Relaxed structures: I-42m Ag2ZnSnS4(001) on I4/mmm SrO2(001)

2 cells of Ag2ZnSnS4(001) on 5 of SrO2(001), with [110] along [120]; the film is strained by +2.5% and +2.5% in the plane and −3.2% along its normal. The learned potential PET-MAD placed the film on the substrate, for up to three pairs of terminations. DFT then relaxed up to 6 Å on each side of the interface, with the rest of the substrate held and the rest of the film rigid, and the same atoms of each slab alone.

The interface (16 Ag, 60 O, 32 S, 8 Sn, 30 Sr and 8 Zn atoms), relaxed in r2SCAN+rVV10:
154
Lattice="3.5317 7.0633 0 -7.0633 3.5317 0 0 0 56" pbc="T T F"
O -3.536 3.525 7.128
O -0.004 3.525 7.128
O -3.536 7.056 7.128
O -0.004 7.056 7.128
O 3.528 7.056 7.128
Sr -1.77 1.759 7.926
Sr -5.301 5.291 7.926
Sr -1.77 5.291 7.926
Sr 1.762 5.291 7.926
Sr -1.77 8.822 7.926
O -3.535 3.525 8.636
O -0.003 3.525 8.636
O -3.535 7.057 8.636
O -0.003 7.057 8.636
O 3.528 7.057 8.636
O -1.775 1.771 10.479
O -5.307 5.303 10.479
O -1.775 5.303 10.479
O 1.756 5.303 10.479
O -1.775 8.835 10.479
Sr -3.536 3.532 11.23
Sr -0.005 3.532 11.23
Sr -3.536 7.064 11.23
Sr -0.005 7.064 11.23
Sr 3.527 7.064 11.23
O -1.766 1.766 11.971
O -5.298 5.298 11.971
O -1.766 5.298 11.971
O 1.766 5.298 11.971
O -1.766 8.829 11.971
O 0 0 13.793
O -3.532 3.532 13.793
O 0 3.532 13.793
O -3.532 7.063 13.793
O 0 7.063 13.793
Sr -1.766 1.766 14.542
Sr -5.298 5.298 14.542
Sr -1.766 5.298 14.542
Sr 1.766 5.298 14.542
Sr -1.766 8.829 14.542
O 0 0 15.291
O -3.532 3.532 15.291
O 0 3.532 15.291
O -3.532 7.063 15.291
O 0 7.063 15.291
O -1.766 1.766 17.113
O -5.298 5.298 17.113
O -1.766 5.298 17.113
O 1.766 5.298 17.113
O -1.766 8.829 17.113
Sr 0 0 17.862
Sr -3.532 3.532 17.862
Sr 0 3.532 17.862
Sr -3.532 7.063 17.862
Sr 0 7.063 17.862
O -1.766 1.766 18.611
O -5.298 5.298 18.611
O -1.766 5.298 18.611
O 1.766 5.298 18.611
O -1.766 8.829 18.611
O 0 0 20.433
O -3.532 3.532 20.433
O 0 3.532 20.433
O -3.532 7.063 20.433
O 0 7.063 20.433
Sr -1.762 1.761 21.168
Sr -5.288 5.296 21.187
Sr -1.771 5.301 21.184
Sr 1.776 5.296 21.189
Sr -1.776 8.826 21.184
O -7.047 3.529 21.922
O -3.542 3.519 21.918
O 0.017 3.529 21.915
O -3.532 7.067 21.928
O -0.009 7.067 21.916
O -1.749 1.754 23.689
O -1.769 5.279 23.727
O -5.255 5.302 23.797
O 1.734 5.334 23.768
O -1.801 8.847 23.815
Sr -3.494 3.524 24.437
Sr 0.005 3.505 24.394
Sr -0.012 7.086 24.415
Sr -0.019 0.013 24.511
Sr -3.526 7.055 24.628
O -1.774 1.769 25.189
O -1.709 5.294 25.228
O -5.292 5.264 25.302
O 1.754 5.277 25.274
O -1.749 8.832 25.323
Ag 0.282 5.215 27.425
Ag -5.064 3.379 27.46
S -0.058 0.84 28.006
S -2.99 2.435 28.021
S -4.805 7.597 28.038
S -1.72 6.269 28.065
Zn 1.109 2.454 29.367
Sn -2.369 4.336 29.432
Sn 2.898 5.989 29.425
Zn -0.576 7.874 29.398
S -0.562 3.394 30.775
S -4.22 5.171 30.783
S 1.104 6.929 30.786
S -2.323 8.697 30.79
Ag -1.5 1.637 32.366
Ag -5.037 3.402 32.368
Ag 0.26 5.168 32.368
Ag -3.266 6.935 32.366
S 0.244 0.702 33.953
S -3.256 2.553 33.95
S 2.041 4.318 33.95
S -1.522 6 33.953
Sn 1.147 2.509 35.309
Zn -2.385 4.274 35.308
Zn 2.913 6.039 35.308
Sn -0.619 7.807 35.309
S -0.658 3.415 36.668
S -4.104 5.151 36.666
S 1.194 6.917 36.666
S -2.424 8.712 36.668
Ag -5.032 3.403 38.249
Ag 0.266 5.169 38.249
Ag -1.506 1.636 38.252
Ag -3.272 6.934 38.252
S 0.275 0.787 39.834
S -3.288 2.468 39.837
S 2.01 4.234 39.837
S -1.49 6.084 39.834
Zn 1.147 2.508 41.191
Sn -2.385 4.275 41.193
Sn 2.913 6.041 41.193
Zn -0.619 7.805 41.191
S -0.572 3.385 42.549
S -2.338 8.682 42.549
S -4.19 5.181 42.551
S 1.108 6.946 42.551
Ag -1.5 1.637 44.133
Ag -5.037 3.402 44.135
Ag 0.26 5.168 44.135
Ag -3.266 6.935 44.133
S 0.221 0.717 45.723
S -3.224 2.556 45.722
S 2.074 4.322 45.722
S -1.545 6.014 45.723
Sn 1.149 2.519 47.077
Zn -2.381 4.282 47.125
Zn 2.916 6.048 47.125
Sn -0.617 7.817 47.077
S -0.49 3.694 48.486
S -4.27 4.882 48.486
S 1.027 6.648 48.486
S -2.256 8.991 48.486
Ag -1.491 1.637 48.857
Ag -3.256 6.934 48.857

The strained slab of I-42m Ag2ZnSnS4(001) alone (16 Ag, 32 S, 8 Sn and 8 Zn atoms), relaxed in r2SCAN+rVV10:
64
Lattice="3.5317 7.0633 0 -7.0633 3.5317 0 0 0 34.56" pbc="T T F"
Ag -5.029 3.391 6.631
Ag 0.269 5.156 6.632
S -0.004 0.897 7.045
S -2.99 2.354 7.045
S -1.77 6.195 7.046
S -4.756 7.651 7.046
Zn 1.153 2.507 8.404
Zn -0.613 7.805 8.404
Sn -2.38 4.274 8.453
Sn 2.918 6.04 8.453
S -0.556 3.388 9.812
S -4.2 5.163 9.813
S 1.097 6.928 9.813
S -2.322 8.686 9.812
Ag -1.495 1.63 11.395
Ag -5.032 3.395 11.397
Ag 0.266 5.161 11.397
Ag -3.26 6.927 11.395
S 0.249 0.695 12.982
S -3.251 2.546 12.979
S 2.047 4.311 12.979
S -1.517 5.993 12.982
Sn 1.153 2.502 14.338
Zn -2.379 4.267 14.337
Zn 2.919 6.032 14.337
Sn -0.613 7.8 14.338
S -0.653 3.408 15.697
S -4.098 5.144 15.695
S 1.199 6.91 15.695
S -2.419 8.705 15.697
Ag -1.5 1.629 17.281
Ag -5.026 3.396 17.278
Ag 0.271 5.162 17.278
Ag -3.266 6.927 17.281
S 0.281 0.78 18.863
S -3.283 2.461 18.866
S 2.015 4.227 18.866
S -1.485 6.077 18.863
Zn 1.153 2.501 20.221
Sn -2.379 4.268 20.222
Sn 2.919 6.034 20.222
Zn -0.613 7.798 20.221
S -0.567 3.378 21.579
S -4.184 5.173 21.581
S 1.113 6.939 21.581
S -2.333 8.675 21.579
Ag -1.495 1.63 23.162
Ag -5.032 3.395 23.164
Ag 0.266 5.161 23.164
Ag -3.26 6.927 23.162
S 0.226 0.71 24.753
S -3.218 2.549 24.751
S 2.079 4.315 24.751
S -1.54 6.007 24.753
Sn 1.155 2.512 26.107
Sn -0.611 7.81 26.107
Zn -2.376 4.275 26.154
Zn 2.922 6.041 26.154
S -0.485 3.687 27.515
S -4.265 4.875 27.515
S 1.033 6.641 27.515
S -2.251 8.984 27.515
Ag -1.485 1.63 27.886
Ag -3.251 6.927 27.886
